Relaxed point defects in Al2GeO5 (P-1)

Each is one defect in a periodic cell, named by the atoms that it adds and removes. Nearby atoms may have rearranged, and its site needn't be the most stable one. Unless it was free, the lattice is the bulk crystal's, which may come from another functional.

O in place of one Al atom (Al23Ge12O61, charge -4, atomic moments summing to 0.9 μB), loosely relaxed in r2SCAN:
96
Lattice="5.6185 -2.2644 -7.7053 7.0455 7.1237 -0.0016 4.2593 -4.8623 7.7021" pbc="T T T"
O 6.38 -2.607 -6.492
O 10.743 1.77 -5.679
O 8.445 2.043 -5.686
O 7.699 -0.795 -5.273
Al 9.084 0.404 -5.35
Ge 10.469 3.417 -5.13
Al 6.245 -1.886 -4.762
O 4.884 -0.633 -4.822
O 7.701 -3.209 -4.177
O 11.934 3.875 -4.215
O 9.165 4.001 -4.083
O 9.203 0.881 -3.536
O 12.007 0.947 -3.495
O 6.255 1.118 -3.281
Al 5.004 -0.137 -3.056
Al 10.631 -0.242 -3.037
O 6.249 -1.646 -2.885
Ge 7.787 1.354 -2.575
O 9.302 -1.571 -2.537
Ge 13.42 1.341 -2.535
Al 7.75 -2.742 -2.401
O 3.662 -1.579 -2.4
Al 10.578 -2.961 -2.308
Al 4.961 -2.905 -2.308
Al 9.177 4.384 -2.292
O 6.368 -4.073 -2.063
O 7.821 3.067 -2.016
O 9.095 -4.04 -1.935
O 10.565 3.1 -1.88
O 10.535 0.336 -1.269
O 4.863 0.318 -1.212
O 7.968 0.425 -1.056
O 2.293 0.351 -1.041
O 13.466 0.401 -1.039
O 7.772 -2.14 -0.681
Al 9.238 -0.982 -0.724
O 10.619 -2.193 -0.625
O 13.309 -2.173 -0.574
Al 3.665 -1.011 -0.645
Al 14.773 -1.02 -0.648
Ge 9.124 -5.153 -0.511
Ge 4.93 1.939 -0.498
Ge 10.533 1.948 -0.526
O 9.195 4.917 -0.507
O 5.075 -2.233 -0.446
O 6.354 4.89 -0.446
O 10.677 -4.953 0.167
O 7.694 -4.998 0.543
O 6.387 2.144 0.465
O 3.54 2.153 0.549
O 11.943 2.174 0.482
Ge 7.787 5.14 0.543
Ge 6.564 -2.117 0.622
Ge 11.896 -2.075 0.633
O 9.164 2.176 0.56
Al 7.77 0.892 0.691
Al 13.301 0.901 0.717
Al 2.048 0.997 0.683
O 9.116 -0.391 1.014
O 3.426 -0.459 1.055
O 14.622 -0.465 1.075
O 6.505 -0.419 1.244
O 12.011 -0.348 1.248
O 8.318 -2.803 1.71
O 10.536 -2.669 1.81
O 7.82 3.987 1.9
O 6.11 -3.141 1.981
O 10.488 4.032 2.086
Al 7.766 -4.422 2.347
Al 9.159 2.731 2.349
Al 6.392 2.862 2.291
Al 11.898 2.856 2.319
Ge 9.257 -1.485 2.479
O 7.671 1.533 2.46
O 13.22 1.527 2.48
Ge 3.486 -1.372 2.564
O 5.077 1.622 2.824
O 10.641 1.636 2.881
Al 6.388 0.104 3.005
Al 11.947 0.145 3.035
O 4.942 -1.027 3.492
O 7.873 -0.894 3.56
O 10.557 -0.914 3.599
O 7.762 -3.945 4.162
O 9.172 3.141 4.172
O 4.911 -3.91 4.277
O 6.281 0.568 4.812
Al 10.6 2.03 4.753
O 11.911 0.614 4.921
Ge 6.385 -3.556 5.177
O 9.305 0.694 5.293
Al 10.607 -0.683 5.438
Al 7.78 -0.517 5.376
O 6.403 -1.83 5.59
O 9.165 -1.749 5.875
O 10.424 2.583 6.499

O in place of one Ge atom (Al24Ge11O61, charge +2), loosely relaxed in r2SCAN:
96
Lattice="5.6185 -2.2644 -7.7053 7.0455 7.1237 -0.0016 4.2593 -4.8623 7.7021" pbc="T T T"
O 6.386 -2.609 -6.48
O 7.799 1.745 -5.637
O 10.537 1.78 -5.646
Al 6.347 0.664 -5.39
Al 9.157 0.48 -5.348
O 7.618 -0.745 -5.232
Ge 10.472 3.47 -5.133
O 5.041 -0.608 -4.862
Al 6.273 -2.086 -4.699
O 11.933 3.856 -4.22
O 9.095 3.97 -4.153
O 7.739 -3.185 -4.138
O 9.19 0.88 -3.525
O 6.337 0.998 -3.48
O 12.004 0.973 -3.487
Al 4.986 -0.214 -3
Al 10.659 -0.215 -3.009
O 6.245 -1.689 -2.832
Ge 13.444 1.322 -2.55
Ge 7.791 1.372 -2.577
Al 10.613 -3.012 -2.458
O 3.648 -1.578 -2.453
O 9.38 -1.605 -2.397
Al 4.932 -2.956 -2.311
Al 7.755 -2.784 -2.323
Al 9.147 4.372 -2.323
O 6.377 -4.095 -2.033
O 7.762 3.072 -2.045
O 9.182 -4.015 -1.888
O 10.534 3.079 -1.903
O 4.853 0.33 -1.217
O 10.517 0.315 -1.227
O 7.886 0.44 -1.064
O 2.246 0.402 -1.043
O 13.551 0.382 -1.035
Al 3.567 -0.985 -0.687
Al 9.159 -0.884 -0.719
Al 14.933 -0.878 -0.68
O 7.807 -2.183 -0.563
O 9.168 4.933 -0.553
Ge 9.178 -5.12 -0.497
O 4.95 -2.261 -0.465
O 10.863 -2.308 -0.517
O 13.125 -2.305 -0.548
Ge 4.892 1.96 -0.491
Ge 10.524 1.957 -0.53
O 6.324 4.924 -0.44
O 12.016 -2.068 0.146
O 10.618 -4.865 0.476
Ge 6.402 -1.979 0.494
O 6.339 2.229 0.462
O 11.978 2.2 0.477
Ge 7.787 5.139 0.522
O 7.782 -4.962 0.561
O 3.498 2.197 0.572
O 9.164 2.177 0.557
Al 2.077 0.956 0.698
Al 7.711 0.983 0.677
Al 13.399 0.969 0.706
O 14.574 -0.478 1.042
O 3.392 -0.418 1.039
O 9.057 -0.421 1.013
O 6.432 -0.34 1.185
O 11.929 -0.019 1.213
O 6.401 -3.103 1.874
O 7.798 4.023 1.906
O 9.178 -3.071 2.014
O 10.559 4.055 2.042
Al 7.801 -4.362 2.337
Al 9.169 2.758 2.332
Al 6.356 2.928 2.295
Al 12.011 2.955 2.318
Ge 3.475 -1.362 2.534
Ge 9.183 -1.368 2.507
O 7.644 1.558 2.451
O 13.311 1.61 2.484
O 5.055 1.648 2.841
Al 6.328 0.196 2.947
O 10.688 1.681 2.854
Al 11.932 0.218 3.036
O 4.95 -1.012 3.426
O 10.563 -0.967 3.523
O 7.766 -0.938 3.472
O 7.827 -3.956 4.149
O 4.972 -3.855 4.207
O 9.214 3.164 4.161
Al 10.66 2.102 4.704
O 6.291 0.555 4.823
O 11.865 0.621 4.89
Ge 6.438 -3.562 5.138
Al 7.762 -0.562 5.245
O 9.222 0.676 5.33
Al 10.571 -0.664 5.447
O 6.406 -1.845 5.579
O 9.116 -1.742 5.854
O 10.558 2.637 6.477

O in place of one Ge atom (Al24Ge11O61, charge -2), loosely relaxed in r2SCAN:
96
Lattice="5.6185 -2.2644 -7.7053 7.0455 7.1237 -0.0016 4.2593 -4.8623 7.7021" pbc="T T T"
O 6.387 -2.632 -6.48
O 10.558 1.799 -5.665
O 7.791 1.714 -5.454
Al 9.113 0.567 -5.35
Al 6.394 0.696 -5.372
O 7.593 -0.799 -5.223
Ge 10.448 3.498 -5.168
O 5.035 -0.596 -4.846
Al 6.264 -2.076 -4.703
O 11.917 3.87 -4.223
O 7.714 -3.208 -4.135
O 9.131 3.977 -4.12
O 9.247 0.866 -3.496
O 12.013 0.986 -3.513
O 6.324 0.963 -3.403
Al 4.979 -0.203 -2.987
Al 10.663 -0.218 -3.016
O 6.234 -1.684 -2.833
Ge 7.824 1.352 -2.589
Ge 13.437 1.362 -2.554
Al 10.604 -2.982 -2.354
O 3.645 -1.56 -2.444
O 9.33 -1.596 -2.443
Al 4.923 -2.939 -2.301
Al 7.767 -2.757 -2.323
Al 9.145 4.362 -2.33
O 6.368 -4.056 -2.051
O 7.775 3.055 -2.045
O 9.138 -4.05 -1.902
O 10.543 3.097 -1.869
O 4.833 0.346 -1.207
O 10.561 0.349 -1.243
O 7.946 0.416 -1.067
O 2.238 0.406 -1.039
O 13.521 0.459 -1.045
O 13.289 -2.169 -0.719
Al 3.567 -0.971 -0.678
Al 9.34 -0.961 -0.672
Al 14.752 -0.952 -0.685
O 10.753 -2.253 -0.634
O 7.822 -2.182 -0.554
O 9.155 4.943 -0.558
Ge 9.134 -5.16 -0.492
O 4.966 -2.194 -0.479
Ge 4.887 1.983 -0.5
Ge 10.599 1.955 -0.48
O 6.299 4.903 -0.466
O 12.038 -2.455 0.098
O 6.353 2.218 0.446
O 10.579 -4.918 0.472
Ge 6.413 -1.982 0.497
O 12.027 2.36 0.453
Ge 7.75 5.14 0.496
O 7.745 -4.948 0.563
O 3.513 2.171 0.583
O 9.186 2.166 0.56
Al 13.264 0.934 0.743
Al 2.066 0.974 0.708
Al 7.738 0.96 0.654
O 3.382 -0.428 1.049
O 9.045 -0.432 1.032
O 14.658 -0.421 1.042
O 6.43 -0.334 1.185
O 11.972 -0.11 1.268
O 6.406 -3.052 1.911
O 7.796 4.012 1.877
O 9.168 -3.077 2.041
O 10.554 4.07 2.047
Al 7.79 -4.372 2.334
Al 9.186 2.748 2.334
Al 6.351 2.922 2.279
Al 12.012 2.939 2.302
O 7.647 1.559 2.432
Ge 9.202 -1.374 2.522
O 13.329 1.653 2.512
Ge 3.47 -1.356 2.554
O 5.063 1.662 2.819
O 10.674 1.704 2.872
Al 6.321 0.188 2.953
Al 11.915 0.153 2.957
O 4.934 -1.002 3.454
O 7.776 -0.925 3.482
O 10.552 -0.978 3.551
O 4.953 -3.853 4.227
O 7.822 -3.945 4.164
O 9.194 3.186 4.151
Al 10.635 2.068 4.707
O 6.276 0.576 4.774
O 11.883 0.604 4.879
Ge 6.419 -3.55 5.138
Al 7.767 -0.531 5.285
O 9.281 0.699 5.253
Al 10.586 -0.665 5.421
O 6.413 -1.839 5.573
O 9.154 -1.774 5.805
O 10.499 2.599 6.478

O in place of one Ge atom (Al24Ge11O61, charge -4), loosely relaxed in r2SCAN:
96
Lattice="5.6185 -2.2644 -7.7053 7.0455 7.1237 -0.0016 4.2593 -4.8623 7.7021" pbc="T T T"
O 6.42 -2.631 -6.496
O 7.746 1.762 -5.865
O 10.583 1.813 -5.767
O 7.574 -0.72 -5.28
Al 9.12 0.525 -5.341
Al 6.326 0.7 -5.269
Ge 10.514 3.485 -5.165
O 4.972 -0.657 -4.913
Al 6.269 -2.052 -4.727
O 7.743 -3.191 -4.202
O 11.969 3.853 -4.239
O 9.163 4.055 -4.19
O 9.234 0.954 -3.699
O 6.183 1.119 -3.582
O 11.951 0.975 -3.506
Al 10.393 -0.128 -3.059
Al 5.058 -0.071 -3.043
O 6.276 -1.688 -2.877
O 11.911 -1.703 -2.81
Ge 13.385 1.331 -2.584
O 9.281 -1.632 -2.489
O 3.685 -1.497 -2.473
Al 7.79 -2.796 -2.386
Al 9.241 4.459 -2.377
Al 4.983 -2.88 -2.288
Al 10.6 -2.941 -2.298
O 6.385 -4.089 -2.108
O 9.192 -4.113 -2
O 10.595 3.209 -1.957
O 7.925 3.301 -1.896
O 8.331 1.956 -1.504
O 10.364 0.275 -1.242
O 4.806 0.4 -1.249
O 2.229 0.421 -1.066
O 13.495 0.375 -1.095
Al 9.144 -1.072 -0.662
Al 14.87 -0.957 -0.686
Al 3.63 -0.926 -0.694
O 7.528 -0.24 -0.677
Ge 10.166 1.982 -0.724
O 13.422 -2.178 -0.56
Ge 9.118 -5.122 -0.535
O 7.918 -2.571 -0.548
O 10.594 -2.262 -0.51
O 5.049 -2.121 -0.515
Ge 4.936 1.988 -0.499
O 6.377 4.942 -0.462
O 9.261 4.988 -0.524
Ge 6.577 -1.766 0.335
O 11.778 2.165 0.309
O 10.556 -4.915 0.434
O 7.704 -5.026 0.506
Ge 12.008 -1.986 0.482
O 6.353 2.21 0.496
Ge 7.829 5.118 0.506
Al 13.218 0.99 0.589
O 3.521 2.191 0.555
Al 7.676 0.897 0.693
Al 2.055 0.992 0.669
O 9.151 2.052 0.733
O 3.426 -0.379 1.044
O 14.635 -0.43 1.032
O 9.097 -0.543 1.139
O 12.036 -0.36 1.205
O 6.362 -0.347 1.401
O 6.376 -3.074 1.718
O 7.79 4.002 1.897
O 9.116 -3.105 1.955
O 10.519 4.087 2.021
Al 11.956 2.964 2.059
Al 7.726 -4.36 2.252
O 13.196 1.6 2.348
Al 6.329 2.888 2.304
Al 9.156 2.713 2.377
Ge 3.542 -1.331 2.538
O 7.627 1.545 2.532
Ge 9.178 -1.462 2.635
O 5.078 1.594 2.816
O 10.693 1.681 2.85
Al 11.941 0.224 2.979
Al 6.334 0.198 3.083
O 4.956 -1.032 3.531
O 10.614 -0.969 3.533
O 7.796 -0.958 3.612
O 7.726 -3.96 4.077
O 4.947 -3.846 4.177
O 9.185 3.169 4.158
Al 10.662 2.088 4.686
O 11.933 0.643 4.854
Ge 6.388 -3.517 5.113
O 9.346 0.699 5.251
Al 10.649 -0.697 5.415
Al 7.8 -0.502 5.391
O 6.419 -1.826 5.676
O 9.187 -1.724 5.853
O 10.506 2.618 6.458

O in place of one Ge atom (Al24Ge11O61, charge -6), loosely relaxed in r2SCAN:
96
Lattice="5.6185 -2.2644 -7.7053 7.0455 7.1237 -0.0016 4.2593 -4.8623 7.7021" pbc="T T T"
O 6.339 -2.716 -6.433
Al 9.019 1.177 -5.757
O 10.715 1.847 -5.706
Al 6.279 0.597 -5.27
Ge 10.468 3.554 -5.268
O 7.394 -0.881 -5.137
O 7.552 1.774 -5.049
O 4.918 -0.677 -4.848
Al 6.188 -2.139 -4.688
O 11.882 3.821 -4.223
O 9.13 3.988 -4.222
O 7.664 -3.279 -4.133
O 9.332 0.936 -3.685
O 12.051 0.97 -3.566
O 6.197 0.843 -3.325
Al 10.631 -0.212 -3.133
Al 4.899 -0.318 -2.941
Ge 7.816 1.357 -2.871
O 6.156 -1.772 -2.837
O 11.928 -1.633 -2.837
O 9.229 -1.543 -2.597
Ge 13.451 1.319 -2.592
Al 7.731 -2.75 -2.364
O 3.59 -1.665 -2.447
Al 9.144 4.3 -2.381
Al 11.93 4.1 -2.283
Al 10.557 -2.853 -2.177
O 7.772 3.044 -2.205
O 13.386 3.017 -2.066
O 9.063 -4.058 -1.99
O 10.521 3.007 -1.919
O 10.558 0.307 -1.321
O 7.979 0.483 -1.215
O 4.889 0.081 -1.142
O 13.549 0.444 -1.06
O 2.107 0.22 -0.877
Ge 4.543 1.911 -0.763
Al 9.281 -1.001 -0.744
Al 14.894 -0.887 -0.705
O 7.673 -2.145 -0.637
Al 3.521 -1.051 -0.639
O 9.195 4.795 -0.552
Ge 9.163 -5.014 -0.492
O 10.348 -2.343 -0.521
O 13.692 -2.242 -0.531
Ge 10.62 1.875 -0.501
O 6.42 4.964 -0.54
O 4.874 -2.326 -0.449
O 6.172 2.148 0.303
O 12.042 2.385 0.394
O 7.743 -4.861 0.548
O 10.571 -4.931 0.548
Ge 6.33 -1.985 0.473
Al 7.626 0.975 0.504
O 9.212 2.134 0.531
Ge 7.811 5.093 0.489
O 12.917 -2.34 0.72
Al 13.256 0.998 0.69
Al 2.056 0.918 0.842
O 3.45 2.11 0.786
O 8.948 -0.432 0.965
O 14.741 -0.285 1.011
O 3.347 -0.512 1.112
O 6.398 -0.37 1.196
O 11.92 0.001 1.207
O 7.818 3.931 1.828
O 6.405 -3.025 1.921
O 9.117 -3.086 2.117
O 3.559 -3.048 2.113
Al 6.336 2.804 2.15
O 7.693 1.532 2.333
Al 9.214 2.707 2.312
Al 7.762 -4.369 2.368
Al 5.034 -4.103 2.475
Ge 9.168 -1.346 2.468
O 13.323 1.662 2.478
Ge 3.5 -1.354 2.65
O 5.212 1.558 2.816
Al 11.923 0.224 2.901
O 10.753 1.777 2.915
Al 6.349 0.165 2.998
O 10.529 -0.851 3.446
O 4.958 -1 3.53
O 7.786 -0.884 3.507
O 9.236 3.203 4.128
O 7.802 -4.062 4.171
O 5.163 -3.821 4.381
O 11.944 0.609 4.84
Al 10.784 2.18 4.759
O 9.355 0.821 5.235
Al 10.612 -0.607 5.341
Al 7.781 -0.467 5.391
Ge 6.751 -3.413 5.483
O 6.36 -1.662 5.644
O 9.233 -1.654 5.641
O 10.533 2.708 6.505

O in place of one Ge atom (Al24Ge11O61, charge +1, atomic moments summing to 0.8 μB), loosely relaxed in r2SCAN:
96
Lattice="5.6185 -2.2644 -7.7053 7.0455 7.1237 -0.0016 4.2593 -4.8623 7.7021" pbc="T T T"
O 6.387 -2.618 -6.478
O 7.801 1.758 -5.563
O 10.533 1.778 -5.644
Al 6.333 0.632 -5.398
Al 9.167 0.448 -5.345
O 7.61 -0.755 -5.23
Ge 10.469 3.475 -5.135
O 5.031 -0.614 -4.86
Al 6.28 -2.093 -4.695
O 11.931 3.856 -4.218
O 7.738 -3.195 -4.138
O 9.098 3.965 -4.145
O 9.184 0.881 -3.531
O 6.35 0.992 -3.488
O 12.002 0.978 -3.49
Al 4.983 -0.209 -3
Al 10.657 -0.212 -3.006
O 6.246 -1.685 -2.835
Ge 7.794 1.37 -2.567
O 3.646 -1.572 -2.457
Ge 13.44 1.333 -2.549
Al 10.612 -3.001 -2.444
O 9.368 -1.598 -2.413
Al 4.933 -2.946 -2.297
Al 7.758 -2.783 -2.326
Al 9.151 4.365 -2.319
O 6.378 -4.085 -2.037
O 7.762 3.066 -2.034
O 9.176 -4.017 -1.887
O 10.537 3.083 -1.897
O 4.856 0.346 -1.225
O 10.514 0.328 -1.232
O 7.889 0.427 -1.064
O 2.248 0.405 -1.045
O 13.535 0.392 -1.037
Al 3.576 -0.98 -0.689
Al 9.186 -0.9 -0.715
Al 14.898 -0.891 -0.683
O 10.844 -2.301 -0.552
O 13.173 -2.306 -0.592
O 7.813 -2.182 -0.563
O 9.169 4.936 -0.551
Ge 9.174 -5.124 -0.496
O 4.958 -2.23 -0.474
Ge 4.884 1.969 -0.492
Ge 10.547 1.966 -0.512
O 6.315 4.924 -0.438
O 12.028 -2.083 0.107
O 10.614 -4.875 0.477
Ge 6.403 -1.978 0.493
O 6.335 2.225 0.464
O 11.982 2.219 0.476
Ge 7.781 5.135 0.517
O 7.777 -4.962 0.562
O 3.494 2.193 0.578
O 9.161 2.174 0.554
Al 2.073 0.954 0.697
Al 7.716 0.979 0.674
Al 13.366 0.981 0.707
O 14.556 -0.476 1.044
O 3.391 -0.419 1.039
O 9.059 -0.426 1.018
O 6.436 -0.337 1.185
O 11.915 -0.07 1.24
O 6.405 -3.088 1.88
O 7.799 4.02 1.902
O 9.184 -3.076 2.017
O 10.556 4.057 2.037
Al 7.784 -4.361 2.338
Al 9.18 2.752 2.333
Al 6.359 2.928 2.294
Al 12.01 2.948 2.3
O 7.644 1.556 2.448
Ge 3.474 -1.365 2.534
Ge 9.196 -1.369 2.513
O 13.31 1.608 2.489
O 5.058 1.648 2.84
Al 6.33 0.191 2.948
O 10.691 1.68 2.862
Al 11.937 0.229 3.056
O 4.947 -1.006 3.426
O 10.569 -0.97 3.529
O 7.774 -0.935 3.47
O 7.83 -3.948 4.148
O 4.973 -3.851 4.207
O 9.207 3.168 4.16
Al 10.659 2.107 4.701
O 6.291 0.562 4.81
O 11.872 0.621 4.903
Ge 6.436 -3.556 5.133
Al 7.766 -0.552 5.249
O 9.238 0.681 5.313
Al 10.576 -0.662 5.443
O 6.41 -1.841 5.572
O 9.126 -1.745 5.845
O 10.542 2.632 6.48

O in place of one Ge atom (Al24Ge11O61, charge -1, atomic moments summing to 0.9 μB), loosely relaxed in r2SCAN:
96
Lattice="5.6185 -2.2644 -7.7053 7.0455 7.1237 -0.0016 4.2593 -4.8623 7.7021" pbc="T T T"
O 6.389 -2.629 -6.48
O 10.554 1.795 -5.661
O 7.79 1.723 -5.516
Al 9.117 0.548 -5.361
Al 6.38 0.688 -5.392
O 7.6 -0.782 -5.226
Ge 10.465 3.49 -5.155
O 5.035 -0.6 -4.853
Al 6.276 -2.076 -4.701
O 11.93 3.867 -4.221
O 7.727 -3.204 -4.135
O 9.127 3.969 -4.127
O 9.223 0.867 -3.51
O 12.008 0.983 -3.507
O 6.328 0.972 -3.43
Al 4.981 -0.205 -2.995
Al 10.655 -0.212 -3.017
O 6.242 -1.687 -2.833
Ge 13.436 1.349 -2.554
Ge 7.812 1.353 -2.582
Al 10.615 -2.986 -2.375
O 3.649 -1.566 -2.449
O 9.348 -1.602 -2.427
Al 4.931 -2.943 -2.3
Al 7.768 -2.769 -2.323
Al 9.15 4.36 -2.328
O 6.376 -4.07 -2.046
O 7.771 3.054 -2.042
O 9.161 -4.033 -1.883
O 10.542 3.093 -1.881
O 4.84 0.344 -1.216
O 10.546 0.342 -1.239
O 7.93 0.414 -1.065
O 2.239 0.401 -1.041
O 13.514 0.423 -1.048
O 13.271 -2.213 -0.664
Al 3.572 -0.976 -0.681
Al 9.285 -0.938 -0.688
Al 14.796 -0.944 -0.686
O 7.822 -2.184 -0.554
O 10.799 -2.241 -0.587
O 9.16 4.938 -0.557
Ge 9.145 -5.158 -0.491
O 4.967 -2.209 -0.477
Ge 4.886 1.975 -0.497
Ge 10.58 1.961 -0.494
O 6.304 4.908 -0.46
O 12.041 -2.11 0.15
O 6.348 2.216 0.45
O 10.59 -4.909 0.469
Ge 6.411 -1.986 0.498
O 12.013 2.315 0.456
Ge 7.761 5.138 0.502
O 7.749 -4.961 0.56
O 3.505 2.176 0.574
O 9.177 2.167 0.557
Al 13.295 0.945 0.72
Al 2.071 0.967 0.704
Al 7.73 0.962 0.661
O 3.387 -0.428 1.046
O 9.05 -0.431 1.03
O 14.623 -0.44 1.043
O 6.432 -0.341 1.187
O 11.95 -0.111 1.258
O 6.404 -3.075 1.901
O 7.796 4.012 1.882
O 9.165 -3.077 2.031
O 10.554 4.065 2.045
Al 7.786 -4.377 2.333
Al 9.181 2.748 2.332
Al 6.35 2.921 2.281
Al 12.006 2.937 2.297
O 7.644 1.556 2.437
Ge 3.477 -1.359 2.549
Ge 9.194 -1.376 2.522
O 13.306 1.618 2.497
O 5.06 1.658 2.826
O 10.678 1.689 2.863
Al 6.321 0.188 2.953
Al 11.928 0.167 2.993
O 4.942 -1.005 3.452
O 10.555 -0.981 3.544
O 7.771 -0.93 3.482
O 7.815 -3.955 4.155
O 4.955 -3.858 4.221
O 9.197 3.175 4.153
Al 10.639 2.072 4.703
O 6.282 0.572 4.792
O 11.88 0.603 4.883
Ge 6.419 -3.555 5.138
Al 7.763 -0.538 5.277
O 9.268 0.689 5.268
Al 10.584 -0.671 5.425
O 6.412 -1.842 5.584
O 9.14 -1.759 5.823
O 10.502 2.604 6.477

O in place of one Ge atom (Al24Ge11O61, charge -3, atomic moments summing to 0.9 μB), loosely relaxed in r2SCAN:
96
Lattice="5.6185 -2.2644 -7.7053 7.0455 7.1237 -0.0016 4.2593 -4.8623 7.7021" pbc="T T T"
O 6.401 -2.634 -6.481
O 10.575 1.782 -5.644
Al 9.169 0.533 -5.289
Al 6.365 0.696 -5.302
O 7.586 -0.799 -5.208
Ge 10.485 3.499 -5.213
O 7.821 1.681 -5.006
O 5.008 -0.622 -4.847
Al 6.259 -2.083 -4.703
O 11.942 3.843 -4.233
O 9.189 3.996 -4.152
O 7.728 -3.221 -4.142
O 9.378 0.808 -3.451
O 12.062 0.959 -3.513
O 6.223 0.918 -3.367
Al 4.93 -0.223 -2.96
Al 10.737 -0.25 -2.985
Ge 7.83 1.417 -2.87
O 6.229 -1.706 -2.842
Ge 13.485 1.344 -2.563
O 9.322 -1.614 -2.481
O 3.655 -1.564 -2.447
Al 9.167 4.364 -2.359
Al 4.936 -2.953 -2.311
Al 10.618 -2.963 -2.28
Al 7.771 -2.779 -2.338
O 6.383 -4.073 -2.056
O 7.808 3.062 -2.146
O 9.153 -4.051 -1.88
O 10.56 3.087 -1.9
O 10.574 0.317 -1.22
O 4.781 0.376 -1.175
O 7.925 0.507 -1.178
O 13.561 0.425 -1.071
O 2.21 0.412 -1.023
Al 9.156 -0.87 -0.773
O 13.543 -2.292 -0.657
Al 14.76 -1.075 -0.71
Al 3.563 -0.959 -0.67
O 7.74 -2.144 -0.602
O 9.193 4.934 -0.572
Ge 9.153 -5.18 -0.483
O 4.939 -2.203 -0.479
O 10.436 -2.19 -0.505
Ge 10.589 1.944 -0.517
Ge 4.851 2.058 -0.52
O 6.395 4.881 -0.528
O 6.321 2.242 0.442
O 12.025 2.311 0.424
O 10.585 -4.89 0.511
Ge 6.378 -1.963 0.495
O 9.18 2.193 0.521
Ge 7.789 5.138 0.481
O 7.752 -4.941 0.551
Al 7.699 1 0.578
O 3.498 2.189 0.626
O 11.077 -2.179 0.706
Al 13.318 0.906 0.694
Al 2.069 0.983 0.726
O 8.966 -0.391 0.976
O 14.753 -0.406 1.013
O 3.382 -0.426 1.062
O 6.403 -0.322 1.186
O 12.069 -0.173 1.256
O 6.391 -3.059 1.889
O 7.812 4.017 1.867
O 10.572 4.078 2.019
O 9.127 -3.09 2.097
Al 7.776 -4.379 2.338
Al 9.198 2.74 2.305
Al 6.371 2.912 2.274
Al 12.011 2.927 2.26
O 7.665 1.564 2.401
Ge 9.22 -1.346 2.455
O 13.324 1.637 2.475
Ge 3.503 -1.356 2.568
O 5.11 1.631 2.828
O 10.695 1.703 2.818
Al 11.973 0.168 2.935
Al 6.37 0.17 2.979
O 4.963 -1.014 3.479
O 10.587 -0.962 3.473
O 7.818 -0.901 3.502
O 9.231 3.203 4.117
O 7.772 -3.982 4.169
O 4.951 -3.851 4.198
Al 10.652 2.058 4.684
O 6.292 0.559 4.839
O 11.95 0.616 4.824
Ge 6.39 -3.542 5.149
O 9.4 0.735 5.152
Al 10.623 -0.659 5.352
Al 7.822 -0.508 5.397
O 6.406 -1.841 5.625
O 9.224 -1.828 5.703
O 10.545 2.602 6.464

O in place of one Ge atom (Al24Ge11O61, charge -5, atomic moments summing to 0.8 μB), loosely relaxed in r2SCAN:
96
Lattice="5.6185 -2.2644 -7.7053 7.0455 7.1237 -0.0016 4.2593 -4.8623 7.7021" pbc="T T T"
O 6.344 -2.697 -6.463
Al 9.015 1.195 -5.716
O 10.73 1.835 -5.674
Al 6.271 0.616 -5.261
Ge 10.474 3.55 -5.267
O 7.368 -0.864 -5.131
O 7.541 1.798 -5.046
O 4.882 -0.638 -4.81
Al 6.183 -2.124 -4.688
O 11.887 3.836 -4.221
O 9.143 4.003 -4.216
O 7.673 -3.265 -4.14
O 9.324 0.919 -3.674
O 12.049 0.945 -3.537
O 6.198 0.862 -3.317
Al 10.615 -0.247 -3.117
Al 4.895 -0.272 -2.925
O 6.164 -1.75 -2.828
Ge 7.818 1.352 -2.844
O 9.257 -1.562 -2.582
Ge 13.45 1.328 -2.578
Al 7.747 -2.745 -2.367
O 3.595 -1.618 -2.446
Al 9.144 4.327 -2.383
Al 4.894 -2.992 -2.287
Al 10.585 -2.897 -2.153
O 7.784 3.05 -2.194
O 6.342 -4.096 -2.061
O 9.081 -4.076 -1.981
O 10.526 3.043 -1.911
O 10.568 0.304 -1.315
O 4.831 0.199 -1.153
O 7.982 0.48 -1.195
O 13.56 0.431 -1.062
O 2.199 0.393 -0.952
Al 9.315 -1.03 -0.727
Al 14.894 -0.918 -0.706
O 7.704 -2.156 -0.629
Al 3.537 -0.998 -0.647
Ge 4.76 2.007 -0.56
O 9.177 4.888 -0.578
Ge 9.14 -5.051 -0.491
O 10.397 -2.362 -0.511
O 4.893 -2.266 -0.457
O 13.707 -2.288 -0.533
Ge 10.607 1.883 -0.523
O 6.414 4.928 -0.545
O 6.325 2.191 0.408
O 12.028 2.386 0.396
O 7.724 -4.876 0.547
Ge 6.356 -1.97 0.471
O 9.211 2.153 0.519
Ge 7.798 5.09 0.497
O 10.543 -4.934 0.552
Al 7.709 0.96 0.554
O 12.939 -2.343 0.729
Al 13.278 0.976 0.687
Al 2.049 0.961 0.843
O 3.443 2.117 0.85
O 8.98 -0.438 0.975
O 14.76 -0.296 1.004
O 3.332 -0.48 1.094
O 6.421 -0.355 1.194
O 11.943 -0.009 1.198
O 6.376 -3.034 1.903
O 7.828 3.958 1.861
O 9.097 -3.088 2.123
O 10.566 4.084 2.054
Al 6.38 2.812 2.246
Al 9.201 2.72 2.303
Al 12.008 2.966 2.282
Al 7.739 -4.352 2.367
O 7.739 1.522 2.388
Ge 9.176 -1.354 2.482
O 13.309 1.673 2.481
Ge 3.497 -1.35 2.626
O 5.24 1.536 2.84
Al 11.925 0.211 2.889
O 10.703 1.746 2.854
Al 6.362 0.142 3.01
O 10.54 -0.859 3.445
O 4.963 -1.039 3.524
O 7.778 -0.925 3.507
O 9.218 3.2 4.122
O 7.755 -3.982 4.221
O 4.985 -3.836 4.247
Al 10.663 2.112 4.7
O 11.927 0.626 4.82
O 6.321 0.545 4.897
Ge 6.411 -3.518 5.241
O 9.344 0.786 5.225
Al 10.613 -0.637 5.327
Al 7.803 -0.534 5.389
O 9.231 -1.72 5.572
O 6.404 -1.814 5.685
O 10.545 2.679 6.475
